Relaxed point defects in Sr3CaO4 (Cmmm)

Each is one defect in a periodic cell, named by the atoms that it adds and removes. Nearby atoms may have rearranged, and its site needn't be the most stable one. Unless it was free, the lattice is the bulk crystal's, which may come from another functional.

O in place of one Ca atom (Ca5O25Sr18, charge -1, atomic moments summing to 0.9 μB), loosely relaxed in r2SCAN:
48
Lattice="-3.5903 5.0728 7.174 -3.5903 -5.0728 7.174 7.1805 0 7.174" pbc="T T T"
O 1.638 0.049 2.053
Ca 3.522 0.031 3.584
Sr -0.066 0.043 3.679
Sr -1.766 -2.562 5.42
O -1.919 0.028 5.409
O 1.874 0.032 5.403
O 5.327 0.033 5.426
Sr -1.823 2.607 5.374
Sr -3.524 -5.038 7.234
O -3.59 -2.478 7.173
O -0.001 -2.396 7.172
Sr -0.001 -0.084 7.174
Ca -3.579 0.036 7.183
Ca 3.581 0.034 7.156
O -0.011 2.223 7.162
O -3.578 2.547 7.176
Sr 1.77 -2.559 8.926
O -1.875 0.033 8.941
O 1.912 0.028 8.925
Sr -1.776 -2.581 8.955
O 5.308 0.033 8.973
Sr 1.819 2.605 8.966
Sr -1.792 2.655 8.977
O 0.006 -2.582 10.747
Sr 0.068 0.04 10.664
O 0.021 2.654 10.719
O -3.613 -2.418 10.797
O 3.59 -2.434 10.759
Ca -3.524 0.033 10.761
Ca 3.587 0.013 10.758
O -3.599 2.493 10.764
O 3.59 2.498 10.757
O -1.638 0.053 12.286
O -5.486 0.014 12.372
Sr 1.796 -2.51 12.542
Sr -1.801 -2.417 12.541
O 1.866 0.034 12.548
Sr -1.822 2.494 12.56
Sr 1.784 2.579 12.552
O -0.012 -2.531 14.34
O -3.55 -1.405 14.349
Sr -0.075 0.031 14.287
O -0.004 2.592 14.338
Sr 1.807 -2.495 16.137
O 1.853 0.032 16.087
Sr 1.789 2.561 16.143
O -1.7 0.016 16.318
Sr -0.002 0.052 17.93

O in place of one Ca atom (Ca5O25Sr18, charge -3, atomic moments summing to 0.9 μB), loosely relaxed in r2SCAN:
48
Lattice="-3.5903 5.0728 7.174 -3.5903 -5.0728 7.174 7.1805 0 7.174" pbc="T T T"
O 1.679 -0.007 2.304
Ca 3.553 -0.002 3.631
Sr -0.104 -0.001 3.779
O -1.944 -0.005 5.449
O 5.309 -0.007 5.446
Sr -1.685 -2.851 5.525
O 1.93 -0.009 5.461
Sr -1.682 2.837 5.526
O 0.101 -2.344 7.165
Ca -3.56 -0.002 7.166
Sr -0.041 0 7.167
Ca 3.529 -0.001 7.214
O 0.102 2.339 7.168
Sr 6.991 -0.004 7.318
Sr -1.709 -2.764 8.871
Sr 1.776 -2.604 8.923
O -1.849 -0.007 8.904
Sr 1.779 2.588 8.923
Sr -1.712 2.747 8.869
O 1.939 -0.007 8.972
O 5.277 -0.007 9.087
Sr 0.062 0.001 10.637
O 0.038 -2.614 10.745
Ca -3.43 -0.002 10.665
O 0.038 2.611 10.742
O -3.548 -2.488 10.764
O 3.577 -2.485 10.798
Ca 3.619 -0.002 10.826
O -3.548 2.483 10.768
O 3.577 2.479 10.801
O -5.299 -0.007 11.856
O -1.627 -0.008 12.296
Sr -1.8 -2.492 12.548
O 1.854 -0.008 12.52
Sr -1.795 2.474 12.548
Sr 1.81 -2.516 12.571
Sr 1.807 2.501 12.568
O -5.07 -0.006 14.16
Sr -0.096 -0.002 14.304
O 0.022 -2.583 14.359
O 3.546 -2.519 14.383
O 3.543 2.512 14.38
O 0.022 2.579 14.363
O 1.839 -0.007 15.941
Sr 1.796 -2.474 16.23
O -1.74 -0.007 16.23
Sr 1.8 2.46 16.231
Sr -0.107 -0.003 17.927

Sr in place of one O atom (Ca6O23Sr19, charge +2), loosely relaxed in r2SCAN:
48
Lattice="-3.5903 5.0728 7.174 -3.5903 -5.0728 7.174 7.1805 0 7.174" pbc="T T T"
Sr 0.031 -0.07 3.576
O -1.69 -0.06 5.343
Sr -1.753 -2.589 5.351
O 1.859 -0.058 5.377
O 5.258 -0.03 5.415
Sr -1.49 2.686 5.419
Ca 3.533 -0.012 7.097
O -0.027 -2.658 7.191
Sr 0.017 -0.073 7.199
O 0.042 2.536 7.223
Sr -3.583 4.923 7.207
Sr -3.623 -0.275 7.777
Sr 1.739 -2.671 8.95
O 1.852 -0.094 8.919
O 5.317 -0.147 8.904
Sr -1.758 2.475 9
Sr 1.763 2.471 9.009
O -1.722 4.986 8.979
Sr -1.706 -2.66 9.066
O -1.764 -0.076 9.137
Ca 3.58 -0.367 10.269
O 3.585 -2.578 10.712
O -3.592 2.39 10.731
O 0.015 -2.674 10.798
O -3.553 -2.497 10.75
Sr 0.008 -0.063 10.812
O -0.052 2.546 10.775
Ca -0.036 5.028 10.754
O 3.542 2.309 10.867
Ca -3.534 -0.018 10.952
Ca 3.593 0.944 12.545
Sr -1.736 -2.6 12.595
Sr 1.749 -2.599 12.554
O -1.884 -0.06 12.628
O 1.707 -0.074 12.621
O -5.281 -0.024 12.615
Sr -1.864 2.48 12.581
Sr 1.479 2.677 12.59
O 3.599 2.305 14.26
O -0.005 -2.67 14.408
Sr -0.065 -0.091 14.414
Ca -3.578 -0.028 14.433
O -0.057 2.531 14.396
Sr 1.801 2.385 16.128
O -1.895 -0.089 16.206
Sr 1.675 -2.695 16.273
O 1.713 -0.135 16.333
Sr -0.048 -0.056 18.02

Sr in place of one O atom (Ca6O23Sr19, charge +4), relaxed in r2SCAN:
48
Lattice="-3.5903 5.0728 7.174 -3.5903 -5.0728 7.174 7.1805 0 7.174" pbc="T T T"
Sr -0.225 -0.006 3.745
Ca 3.597 -0.143 4.553
Sr -1.898 2.542 5.335
Sr -1.873 -2.564 5.381
O -1.891 -0.005 5.448
O 1.631 -0.028 5.511
O 5.47 0.005 5.565
Sr 7.1 0.02 7.141
Sr -0.044 0.194 7.211
O -0.162 -3.14 7.321
O -0.112 2.836 7.261
Ca 3.583 0.018 7.482
O -1.872 0.051 8.94
Sr 1.853 2.565 8.943
Sr 1.831 -2.5 8.96
Sr -1.924 -2.276 8.959
O 1.795 0.006 8.985
O 5.341 0.007 9.019
Sr -1.958 2.384 8.971
Ca -3.705 0.021 10.533
O -0.132 -3.176 10.635
O -3.61 -2.504 10.747
Sr 0.053 0.224 10.738
O -0.12 2.904 10.676
O 3.536 -2.461 10.757
Ca 3.545 -0.007 10.811
O 3.533 2.449 10.756
O -3.634 2.504 10.763
O -1.727 -0.024 12.297
O -5.362 -0.019 12.382
Sr -1.763 -2.576 12.458
O 1.847 0.007 12.495
Sr 1.799 -2.517 12.558
Sr -1.909 2.528 12.604
Sr 1.843 2.513 12.608
Ca -3.494 -0.142 13.513
O -0.041 -2.664 14.288
Sr 0.035 -0.004 14.271
Ca 3.517 -0.002 14.271
O -0.056 2.686 14.283
O 3.572 -2.495 14.363
O 3.574 2.533 14.364
O -1.623 -0.007 16.043
Sr 1.75 -2.525 16.129
O 1.873 0.012 16.051
Sr 1.732 2.546 16.138
Sr -3.803 0.103 16.189
Sr -0.019 0.011 17.905

Sr in place of one O atom (Ca6O23Sr19, charge -2), loosely relaxed in r2SCAN:
48
Lattice="-3.5903 5.0728 7.174 -3.5903 -5.0728 7.174 7.1805 0 7.174" pbc="T T T"
Sr -0.114 -0.013 3.678
Sr -1.898 2.48 5.332
O -1.957 -0.028 5.411
O 5.293 -0.021 5.439
Sr -1.84 -2.616 5.485
O 1.862 -0.121 5.601
O -0.031 2.467 7.013
O 0.016 -2.438 7.198
Sr -0.047 -0.015 7.198
Ca 3.579 0.032 7.255
Sr -0.114 -4.141 8.936
O -1.969 0.082 8.935
Sr 1.721 2.538 8.914
Sr 1.988 -2.351 8.951
Sr -2.074 -2.325 8.955
O 1.888 0.047 8.993
O 5.273 0.005 9.008
Sr -1.829 2.53 8.972
O -3.766 -2.434 10.739
O 0.042 -2.43 10.694
Ca -3.668 0.014 10.654
Sr -0.036 -0.006 10.718
O 3.512 2.452 10.742
O 3.619 -2.472 10.777
Ca 3.561 0.002 10.797
O -3.629 2.472 10.809
O -0.027 2.49 10.855
Ca -0.078 4.737 11.237
O -5.353 -0.072 12.342
Sr -1.788 -2.694 12.373
O -1.883 -0.075 12.411
Sr 1.764 -2.544 12.489
O 1.86 -0.008 12.522
Sr -1.872 2.435 12.624
Sr 1.803 2.479 12.576
Ca -3.612 -0.367 13.832
Sr 3.512 -5.047 14.315
O -0.052 -2.635 14.276
O 3.426 -2.418 14.326
Sr -0.008 -0.034 14.272
Ca 3.526 0.005 14.309
O 3.563 2.494 14.344
O 0.043 2.587 14.333
O -1.6 -0.145 16.037
Sr 1.669 -2.522 16.114
O 1.828 0.02 16.076
Sr 1.813 2.542 16.158
Sr -0.04 0.01 17.886

Sr in place of one O atom (Ca6O23Sr19, charge -4), loosely relaxed in r2SCAN:
48
Lattice="-3.5903 5.0728 7.174 -3.5903 -5.0728 7.174 7.1805 0 7.174" pbc="T T T"
Sr -0.188 -0.004 3.71
Ca 3.703 0.008 3.779
O -1.976 -0.002 5.449
O 5.295 -0.001 5.369
Sr -1.809 -2.601 5.463
Sr -1.811 2.59 5.459
O 1.937 0 5.563
O 0.113 -2.457 7.058
Sr 7.027 -0.011 7.103
O 0.107 2.459 7.059
Sr 0.016 -0.001 7.168
Ca 3.549 -0.001 7.248
Sr 1.762 -2.599 8.935
Sr 1.761 2.59 8.936
Sr -1.851 -2.408 8.966
O -1.863 -0.004 8.96
O 1.834 -0.001 8.979
O 5.089 -0.014 9.023
Sr -1.852 2.399 8.966
Ca -3.634 -0.002 10.737
Sr 0.034 -0.004 10.742
O 0.108 -2.476 10.811
O 3.575 -2.498 10.78
O -3.682 -2.321 10.84
Ca 3.542 -0.004 10.774
O -3.684 2.319 10.839
O 0.106 2.457 10.804
O 3.574 2.493 10.765
O -5.294 -0.002 12.397
Sr -1.774 -2.613 12.455
O -1.781 0 12.487
O 1.861 -0.004 12.53
Sr -1.773 2.611 12.452
Sr 1.811 -2.529 12.567
Sr 1.809 2.526 12.557
Ca -3.438 -0.007 14.091
O 0.016 -2.587 14.345
O 3.501 -2.321 14.314
Sr 0.056 -0.001 14.323
Ca 3.553 -0.002 14.318
O 3.501 2.327 14.313
O 0.014 2.583 14.329
O -1.623 0.008 16.092
O 1.87 -0.005 16.117
Sr 1.836 -2.592 16.165
Sr -5.354 -0.001 16.152
Sr 1.828 2.585 16.166
Sr 0.052 -0.004 17.905

Sr in place of one O atom (Ca6O23Sr19, charge +3, atomic moments summing to 0.2 μB), relaxed in r2SCAN:
48
Lattice="-3.5903 5.0728 7.174 -3.5903 -5.0728 7.174 7.1805 0 7.174" pbc="T T T"
Sr 0.021 -0.073 3.603
Sr -1.74 -2.619 5.321
O -1.775 -0.097 5.387
O 1.863 -0.06 5.388
O 5.284 -0.016 5.433
Sr -1.459 2.704 5.426
Ca 3.534 -0.004 7.122
O -0.073 -2.649 7.197
Sr 0.023 -0.068 7.205
O 0.039 2.538 7.232
Sr -3.592 4.874 7.202
Sr -3.595 -0.288 7.67
Sr 1.736 -2.672 8.939
O 1.853 -0.094 8.935
O 5.334 -0.133 8.921
Sr -1.762 2.472 9.016
Sr 1.76 2.475 9.005
O -1.756 4.998 8.975
Sr -1.682 -2.663 9.112
O -1.795 -0.092 9.123
Ca 3.581 -0.402 10.293
O 3.582 -2.601 10.74
O -3.56 -2.523 10.731
Ca -0.049 5.018 10.747
O 0.018 -2.672 10.809
Sr 0.007 -0.047 10.815
O -3.611 2.393 10.752
O 3.552 2.39 10.835
O -0.055 2.549 10.78
Ca -3.528 -0.027 10.914
Sr 1.733 -2.62 12.519
Ca 3.586 1.04 12.501
Sr -1.736 -2.601 12.612
O -1.883 -0.066 12.621
O 1.779 -0.109 12.616
O -5.305 -0.018 12.63
Sr -1.872 2.473 12.591
Sr 1.45 2.704 12.598
O 3.6 2.327 14.283
O 0.035 -2.66 14.401
Sr -0.054 -0.091 14.401
Ca -3.573 -0.024 14.438
O -0.059 2.532 14.407
Sr 1.801 2.373 16.126
O -1.894 -0.083 16.199
Sr 1.666 -2.692 16.292
O 1.776 -0.144 16.296
Sr -0.039 -0.071 18

Sr in place of one O atom (Ca6O23Sr19, charge -3, atomic moments summing to 0.4 μB), loosely relaxed in r2SCAN:
48
Lattice="-3.5903 5.0728 7.174 -3.5903 -5.0728 7.174 7.1805 0 7.174" pbc="T T T"
Sr 1.775 -0.009 1.899
Sr -0.175 -0.008 3.711
Ca 3.706 0.001 3.74
O -1.955 -0.006 5.434
O 5.314 -0.003 5.371
Sr -1.809 2.585 5.45
Sr -1.811 -2.601 5.459
O 1.924 0.008 5.483
O 0.108 -2.459 7.067
Sr 7.052 -0.006 7.143
O 0.096 2.469 7.077
Sr 0.018 0 7.158
Ca 3.553 -0.003 7.222
Sr 1.763 -2.588 8.936
O -1.862 0 8.944
Sr 1.768 2.58 8.936
Sr -1.844 -2.412 8.972
O 1.84 -0.003 8.974
O 5.127 -0.005 9.001
Sr -1.852 2.413 8.978
Ca -3.628 -0.005 10.74
Sr 0.029 -0.003 10.746
O 0.074 -2.504 10.797
O 3.579 -2.493 10.77
O -3.653 -2.361 10.825
Ca 3.558 -0.005 10.765
O -3.669 2.336 10.835
O 0.08 2.493 10.783
O 3.58 2.487 10.764
O -5.299 -0.011 12.397
Sr -1.771 -2.587 12.48
O -1.798 0.002 12.5
O 1.854 -0.003 12.524
Sr -1.771 2.595 12.467
Sr 1.809 -2.531 12.558
Sr 1.809 2.526 12.553
Ca -3.458 0.003 14.141
O 0.014 -2.588 14.342
O 3.508 -2.349 14.321
Sr 0.049 -0.001 14.325
Ca 3.56 -0.002 14.317
O 3.517 2.353 14.314
O 0.013 2.585 14.333
O -1.658 0.001 16.1
O 1.867 -0.002 16.115
Sr 1.829 -2.582 16.163
Sr 1.828 2.579 16.165
Sr 0.045 -0.003 17.91

Ca in place of one O atom (Ca7O23Sr18, charge +2), loosely relaxed in r2SCAN:
48
Lattice="-3.5903 5.0728 7.174 -3.5903 -5.0728 7.174 7.1805 0 7.174" pbc="T T T"
Sr 0.031 -0.014 3.593
Sr -1.445 -2.809 5.38
O -1.723 -0.026 5.369
O 1.866 -0.044 5.383
Sr -1.799 2.48 5.404
Ca 3.538 -0.09 7.096
O 0.06 -2.652 7.221
Sr -0.002 -0.047 7.206
O -3.6 2.493 7.232
O -0.024 2.551 7.196
Sr -3.576 4.964 7.207
Ca -3.606 0.314 7.776
O 1.856 -0.015 8.921
O 5.332 0.043 8.908
Sr -1.743 -2.58 9.016
Sr 1.787 -2.576 8.999
Sr -1.729 2.562 9.041
Sr 1.747 2.564 8.952
O -1.848 -0.008 9.094
Ca 3.588 0.259 10.285
O -3.53 2.432 10.747
O 3.593 2.483 10.731
Ca -0.028 4.986 10.748
O -0.05 -2.634 10.754
O -3.598 -2.511 10.753
Sr 0 -0.032 10.788
O 0.024 2.561 10.792
O 3.578 -2.43 10.887
Ca -3.527 -0.11 10.909
Sr 1.458 -2.802 12.551
Sr -1.871 -2.58 12.587
Ca 3.598 -1.07 12.591
O -5.271 -0.096 12.605
O -1.858 -0.045 12.614
O 1.742 -0.018 12.592
Sr -1.711 2.496 12.591
Sr 1.799 2.486 12.583
O 1.679 4.983 12.567
O -0.049 -2.645 14.391
Ca -3.553 -0.071 14.423
Sr -0.015 -0.026 14.403
O 0.019 2.56 14.408
Sr 1.795 -2.477 16.154
O -5.309 -0.019 16.15
O -1.864 -0.018 16.199
Sr 1.735 2.6 16.24
O 1.829 0.049 16.294
Sr -0.013 -0.027 18.001

Ca in place of one O atom (Ca7O23Sr18, charge +4), loosely relaxed in r2SCAN:
48
Lattice="-3.5903 5.0728 7.174 -3.5903 -5.0728 7.174 7.1805 0 7.174" pbc="T T T"
Sr -0.216 -0.009 3.738
Ca 3.595 -0.185 4.477
Sr -1.9 2.537 5.329
Sr -1.869 -2.572 5.391
O -1.884 -0.012 5.451
O 1.661 -0.044 5.517
O 5.432 0.002 5.568
Sr 7.099 0.017 7.14
Sr -0.035 0.191 7.217
O -0.106 2.784 7.24
O -0.167 -3.188 7.369
Ca 3.579 0.033 7.445
O -1.878 0.068 8.943
Sr 1.817 2.589 8.944
Sr 1.874 -2.463 8.965
Sr -1.955 -2.276 8.956
O 1.802 0.013 8.991
O 5.335 0.006 9.017
Sr -1.931 2.43 8.971
O -0.149 -3.208 10.588
Ca -3.698 0.03 10.561
Sr 0.044 0.218 10.737
O -0.12 2.846 10.692
O -3.612 -2.502 10.752
O 3.541 -2.461 10.769
Ca 3.549 0.005 10.81
O -3.63 2.505 10.773
O 3.521 2.457 10.759
O -1.75 -0.037 12.308
O -5.372 -0.023 12.401
Sr -1.76 -2.598 12.459
O 1.837 0.001 12.498
Sr 1.794 -2.521 12.566
Sr -1.913 2.51 12.613
Sr 1.837 2.504 12.618
Ca -3.508 -0.194 13.552
O -0.043 -2.645 14.293
Sr 0.033 -0.009 14.289
Ca 3.514 0.005 14.275
O -0.055 2.672 14.295
O 3.557 -2.492 14.357
O 3.573 2.53 14.364
Sr 1.738 -2.529 16.138
O -1.648 0.005 16.054
O 1.872 0.011 16.066
Sr 1.746 2.546 16.142
Ca -3.676 0.32 16.169
Sr -0.017 0.008 17.903

Ca in place of one O atom (Ca7O23Sr18, charge -2, atomic moments summing to 0.8 μB), relaxed in r2SCAN:
48
Lattice="-3.5903 5.0728 7.174 -3.5903 -5.0728 7.174 7.1805 0 7.174" pbc="T T T"
Sr -0.009 -0.004 3.56
O -1.857 0.038 5.218
Sr -1.482 -2.829 5.383
O 1.804 -0.069 5.381
O 5.129 -0.126 5.396
Sr -1.831 2.492 5.395
O 0.108 -2.72 7.205
Sr -0.101 -0.095 7.169
Ca 3.499 -0.078 7.167
O -0.031 2.507 7.197
O -3.606 2.492 7.261
Ca -3.616 0.268 7.69
O 1.817 -0.036 8.924
O 5.251 0.03 8.918
Sr -1.772 -2.574 8.966
Sr 1.797 -2.594 9.002
Sr 1.747 2.524 8.974
Sr -1.758 2.554 9.023
O -1.851 0.047 9.142
Ca 3.553 0.184 10.49
O -0.069 -2.661 10.741
O 3.562 2.52 10.739
Ca -0.046 4.982 10.75
O -3.61 -2.515 10.756
O 3.56 -2.336 10.79
Sr 0.003 -0.051 10.785
O -3.52 2.469 10.765
O 0.006 2.549 10.786
Ca -3.535 -0.098 10.866
O 1.848 0.046 12.445
Sr 1.459 -2.814 12.564
Sr -1.886 -2.603 12.575
O -5.176 -0.138 12.613
O -1.821 -0.073 12.616
Sr -1.715 2.472 12.586
Sr 1.795 2.503 12.58
Ca 3.583 -1.291 12.798
O -0.128 -2.704 14.372
Ca -3.529 -0.089 14.41
Sr 0.069 -0.076 14.4
O 0.012 2.517 14.405
Sr 3.581 4.988 14.351
O -5.283 -0.031 16.147
Sr 1.758 -2.491 16.155
O -1.856 -0.044 16.203
Sr 1.742 2.598 16.23
O 1.85 0.097 16.378
Sr -0.02 0.019 18.063

Ca in place of one O atom (Ca7O23Sr18, charge -4, atomic moments summing to 0.9 μB), loosely relaxed in r2SCAN:
48
Lattice="-3.5903 5.0728 7.174 -3.5903 -5.0728 7.174 7.1805 0 7.174" pbc="T T T"
Ca 1.66 -0.003 1.929
Sr -0.219 -0.007 3.764
Ca 3.689 0.005 3.754
O 5.308 -0.004 5.358
Sr -1.82 -2.624 5.48
O -1.96 -0.007 5.465
Sr -1.82 2.61 5.466
O 1.917 0.007 5.6
O 0.106 -2.494 7.067
Sr 7.025 -0.005 7.137
O 0.1 2.489 7.067
Sr 0.014 -0.005 7.199
Ca 3.546 -0.008 7.244
Sr 1.772 -2.602 8.928
Sr 1.774 2.598 8.925
Sr -1.833 -2.417 8.973
O -1.869 0 8.965
O 1.836 -0.004 8.988
O 5.065 -0.004 9.028
Sr -1.843 2.414 8.964
Ca -3.62 -0.002 10.72
Sr 0.028 -0.008 10.741
O 0.106 -2.506 10.78
O 3.586 -2.492 10.766
Ca 3.533 -0.004 10.771
O 0.107 2.482 10.771
O 3.582 2.49 10.766
O -3.693 -2.332 10.865
O -3.697 2.33 10.866
O -5.289 -0.005 12.383
Sr -1.767 2.622 12.447
Sr -1.767 -2.616 12.452
O -1.77 0.006 12.477
O 1.871 -0.005 12.513
Sr 1.816 -2.537 12.553
Sr 1.81 2.532 12.551
Ca -3.416 -0.009 14.074
O 0.025 -2.587 14.334
O 3.506 -2.342 14.315
Sr 0.082 -0.004 14.302
Ca 3.563 -0.001 14.32
O 3.512 2.345 14.306
O 0.022 2.584 14.329
O -1.573 0.002 16.072
O 1.889 0 16.106
Sr 1.844 -2.595 16.17
Sr 1.846 2.59 16.163
Sr 0.06 -0.001 17.907

Ca in place of one O atom (Ca7O23Sr18, charge +3, atomic moments summing to 0.3 μB), relaxed in r2SCAN:
48
Lattice="-3.5903 5.0728 7.174 -3.5903 -5.0728 7.174 7.1805 0 7.174" pbc="T T T"
Sr -0.158 -0.026 3.685
Ca 3.616 -0.272 4.196
Sr -1.883 2.492 5.341
Sr -1.858 -2.561 5.394
O -1.899 -0.027 5.411
O 1.797 -0.08 5.47
O 5.332 -0.024 5.497
Sr 7.073 -0.01 7.125
O -0.035 2.576 7.121
Sr -0.032 0.022 7.188
O -3.598 2.496 7.192
O -0.083 -2.821 7.277
Ca 3.589 0.045 7.327
O -1.906 0.075 8.945
Ca -0.119 -4.161 8.96
Sr 2.027 -2.358 8.979
Sr -2.119 -2.22 8.96
O 1.842 0.026 8.981
O 5.309 -0.001 8.998
Sr -1.841 2.472 8.968
Sr 1.75 2.551 8.969
Ca -3.691 0.068 10.64
O -0.058 -2.839 10.655
Sr -0.003 0.024 10.75
O -3.654 -2.508 10.758
O 3.584 -2.483 10.785
Ca 3.564 0.023 10.804
O -3.616 2.486 10.769
O 3.523 2.464 10.762
O -0.056 2.585 10.814
O -1.837 -0.078 12.409
Sr -1.783 -2.646 12.482
O -5.351 -0.03 12.464
O 1.831 -0.024 12.531
Sr 1.773 -2.531 12.554
Sr -1.875 2.458 12.601
Sr 1.806 2.462 12.607
Ca -3.545 -0.281 13.739
O -0.056 -2.618 14.319
O 3.52 -2.495 14.339
Sr -0.002 -0.031 14.333
Ca 3.506 0.034 14.28
O -0.016 2.601 14.332
Sr 1.688 -2.54 16.14
O -1.809 -0.012 16.107
O 1.848 -0.001 16.11
Sr 1.801 2.539 16.14
Sr -0.025 -0.016 17.913

Ca in place of one O atom (Ca7O23Sr18, charge -3, atomic moments summing to 0.5 μB), relaxed in r2SCAN:
48
Lattice="-3.5903 5.0728 7.174 -3.5903 -5.0728 7.174 7.1805 0 7.174" pbc="T T T"
Sr -0.162 -0.007 3.732
Ca 3.679 0.022 3.803
O 5.305 -0.003 5.38
Sr -1.817 -2.602 5.465
O -1.936 -0.004 5.458
Sr -1.821 2.595 5.468
O 1.911 0.013 5.593
O 0.106 -2.478 7.08
Sr 7.065 -0.007 7.088
O 0.089 2.532 7.132
Sr 0.023 0.005 7.193
Ca 3.555 -0.007 7.253
Sr 1.78 -2.599 8.934
Sr 1.803 2.577 8.943
Sr -1.832 -2.408 8.963
O -1.876 -0.013 8.968
O 1.838 -0.006 8.991
O 5.093 0.001 9.024
Sr -1.864 2.365 8.963
Ca -1.782 5.032 8.975
Ca -3.64 -0.01 10.731
Sr 0.033 -0.003 10.747
O 0.1 -2.493 10.798
O 3.58 -2.493 10.777
O -3.68 -2.349 10.845
Ca 3.55 -0.006 10.78
O -3.684 2.323 10.844
O 0.101 2.499 10.756
O 3.586 2.489 10.776
O -5.309 -0.005 12.383
Sr -1.774 -2.6 12.466
O -1.785 0.008 12.476
O 1.854 -0.004 12.524
Sr -1.767 2.618 12.451
Sr 1.81 -2.526 12.564
Sr 1.803 2.522 12.551
Ca -3.451 0.019 14.056
O 0.021 -2.587 14.339
O 3.503 -2.343 14.324
Sr 0.052 -0.001 14.319
Ca 3.548 -0.008 14.314
O 3.494 2.327 14.306
O 0.016 2.581 14.327
O -1.634 -0.012 16.089
O 1.87 -0.004 16.111
Sr 1.828 -2.589 16.169
Sr 1.824 2.589 16.166
Sr 0.046 -0.001 17.898
